Relaxed surfaces of Ca8As2S5 (Cmc21)

Miller indices refer to the conventional cell with roughly a = 4.1 Å, b = 13.5 Å, c = 27.3 Å. A slab's termination, or an adsorbate's site, needn't be the most stable one. Unless it was free, the lattice is the bulk crystal's, which may come from another functional.

A (130) slab (16 As, 64 Ca and 40 S atoms), relaxed in r2SCAN with the first 50 atoms held:
120
Lattice="9.124 0 0 0 27.2073 0 0 0 28.8232" pbc="T T F"
Ca 5.587 3.318 11.911
S 2.632 10.996 11.989
As 5.748 20.666 12.058
S 2.817 2.513 12.158
Ca 8.994 11.882 12.243
Ca 2.9 20.407 12.233
Ca 0.057 1.718 12.413
S 6.271 12.675 12.532
S 6.461 0.756 12.704
Ca 3.545 13.571 12.818
Ca 3.722 27.174 12.979
S 0.807 14.36 13.093
S 0.996 26.278 13.265
Ca 7.21 15.321 13.383
Ca 4.368 6.803 13.564
S 4.45 16.116 13.639
Ca 7.397 25.485 13.553
As 1.519 7.063 13.739
S 4.636 24.599 13.807
Ca 1.681 16.921 13.885
Ca 1.924 23.713 14.106
Ca 8.119 8.554 14.208
As 8.156 18.018 14.241
Ca 8.288 5.017 14.361
S 5.339 9.267 14.444
S 8.308 22.87 14.379
Ca 5.358 18.621 14.462
As 5.49 4.415 14.582
Ca 5.527 22.158 14.616
Ca 2.598 10.11 14.717
Ca 2.841 3.318 14.938
S 9.01 10.996 15.016
As 3.003 20.666 15.085
S 0.072 2.513 15.185
Ca 6.249 11.882 15.27
Ca 0.155 20.407 15.259
Ca 6.436 1.718 15.44
S 3.526 12.675 15.558
S 3.715 0.756 15.731
Ca 0.8 13.571 15.844
Ca 0.977 27.174 16.006
S 7.186 14.36 16.119
S 7.375 26.278 16.292
Ca 4.465 15.321 16.41
Ca 1.622 6.803 16.591
Ca 4.652 25.485 16.58
S 1.705 16.116 16.665
As 7.898 7.063 16.765
S 1.891 24.599 16.834
Ca 8.06 16.921 16.912
Ca 0.595 6.76 7.486
As 6.92 7.159 7.684
As 1.904 4.366 8.282
Ca 4.431 8.567 8.298
Ca 4.708 5.006 8.392
S 1.638 9.212 8.396
Ca 8.018 10.058 8.747
Ca 8.372 3.259 8.943
S 5.314 11.014 9.014
S 5.581 2.507 9.131
Ca 2.55 11.847 9.337
Ca 2.812 1.694 9.447
S 8.967 12.659 9.515
S 0.086 0.731 9.706
Ca 6.246 13.526 9.898
S 3.497 14.345 10.076
Ca 6.454 27.181 10.058
S 3.732 26.269 10.258
Ca 0.773 15.301 10.426
Ca 7.107 6.804 10.535
S 7.072 16.08 10.605
Ca 1.013 25.487 10.622
As 4.243 6.986 10.73
S 7.337 24.624 10.813
Ca 4.328 16.852 10.918
As 1.719 18.032 11.084
Ca 1.922 5.001 11.227
Ca 1.714 8.533 11.188
Ca 4.625 23.719 11.152
S 8.063 9.264 11.446
S 1.855 22.878 11.405
As 8.258 4.415 11.538
Ca 8.006 18.508 11.476
Ca 5.341 10.125 11.711
Ca 8.22 22.259 11.69
Ca 5.426 8.655 17.134
Ca 8.305 23.729 17.112
Ca 5.64 4.904 17.348
As 5.388 18.018 17.285
S 2.667 9.274 17.418
S 5.583 22.868 17.377
Ca 2.6 18.605 17.597
Ca 2.808 22.137 17.635
As 2.803 4.428 17.74
Ca 9.022 10.115 17.672
Ca 0.194 3.248 17.905
S 6.309 11.02 18.01
As 0.279 20.59 18.093
S 6.574 2.476 18.219
Ca 3.509 11.884 18.201
Ca 6.54 20.408 18.288
Ca 3.749 1.698 18.397
S 0.79 12.666 18.565
S 1.025 0.741 18.747
Ca 7.192 13.578 18.765
Ca 7.401 27.13 18.925
S 4.436 14.335 19.117
S 4.679 26.263 19.308
Ca 1.71 15.298 19.376
Ca 1.972 25.451 19.486
S 8.065 16.111 19.692
S 8.332 24.618 19.809
Ca 5.274 16.863 19.88
Ca 5.628 23.662 20.076
Ca 8.938 18.609 20.431
S 2.885 22.815 20.427
As 2.618 17.97 20.541
Ca 0.092 22.171 20.525
As 6.726 20.763 21.139
Ca 3.927 20.364 21.337

A (001) slab (4 As, 16 Ca and 10 S atoms), relaxed in r2SCAN with the first 19 atoms held:
30
Lattice="4.0863 0 0 2.0432 6.7585 0 0 0 40.4411" pbc="T T F"
Ca 4.086 3.531 12.588
S 2.043 1.707 13.381
Ca 2.043 6.639 14.277
S 4.086 4.795 15.066
Ca 2.043 2.975 16.028
S 4.086 1.102 16.823
Ca 4.086 5.975 17.628
As 2.043 4.252 18.725
Ca 4.086 2.328 19.327
Ca 2.043 5.768 21.114
As 2.043 1.002 21.373
Ca 4.086 2.556 22.865
S 2.043 4.457 23.577
Ca 4.086 6.304 24.42
S 4.086 1.353 25.306
Ca 2.043 3.227 26.192
S 4.086 5.051 26.985
Ca 4.086 0.12 27.881
S 2.043 1.963 28.67
Ca 4.086 0.863 7.6
As 4.086 5.865 8.023
Ca 2.043 4.222 9.251
S 4.086 2.315 9.936
Ca 2.043 0.43 10.815
S 2.043 5.384 11.752
Ca 4.086 3.784 29.615
S 2.043 5.663 30.478
Ca 2.043 0.82 31.2
As 4.086 2.471 32.38
Ca 2.043 4.216 32.834
